Relaxed structures: F-43m CdSe(110) on F-43m CdS(110)

1 cell of CdSe(110) on 1 of CdS(110), with [1-10] along [1-10]; the film is strained by −4.1% and −4.1% in the plane and +4.4% along its normal. The learned potential PET-MAD placed the film on the substrate, for up to three pairs of terminations. DFT then relaxed up to 6 Å on each side of the interface, with the rest of the substrate held and the rest of the film rigid, and the same atoms of each slab alone.

The strained slab of F-43m CdSe(110) alone (11 Cd and 11 Se atoms), relaxed in r2SCAN+rVV10:
22
Lattice="4.1451 0 0 0 5.862 0 0 0 36" pbc="T T F"
Se 0.023 4.584 6.506
Cd 2.095 3.301 7.29
Cd 0.021 5.747 8.842
Se 2.093 1.469 9.082
Se 0.025 4.466 11.191
Cd 2.099 2.882 11.297
Se 2.095 1.476 13.489
Cd 0.022 5.758 13.491
Cd 2.094 2.827 15.745
Se 0.022 4.407 15.744
Se 2.095 1.476 17.999
Cd 0.022 5.758 18
Cd 2.094 2.827 20.255
Se 0.022 4.407 20.254
Se 2.095 1.476 22.508
Cd 0.022 5.758 22.51
Cd 2.099 2.879 24.703
Se 0.026 4.464 24.807
Se 2.098 1.47 26.921
Cd 0.026 5.745 27.156
Cd 2.1 3.302 28.712
Se 0.028 4.587 29.494
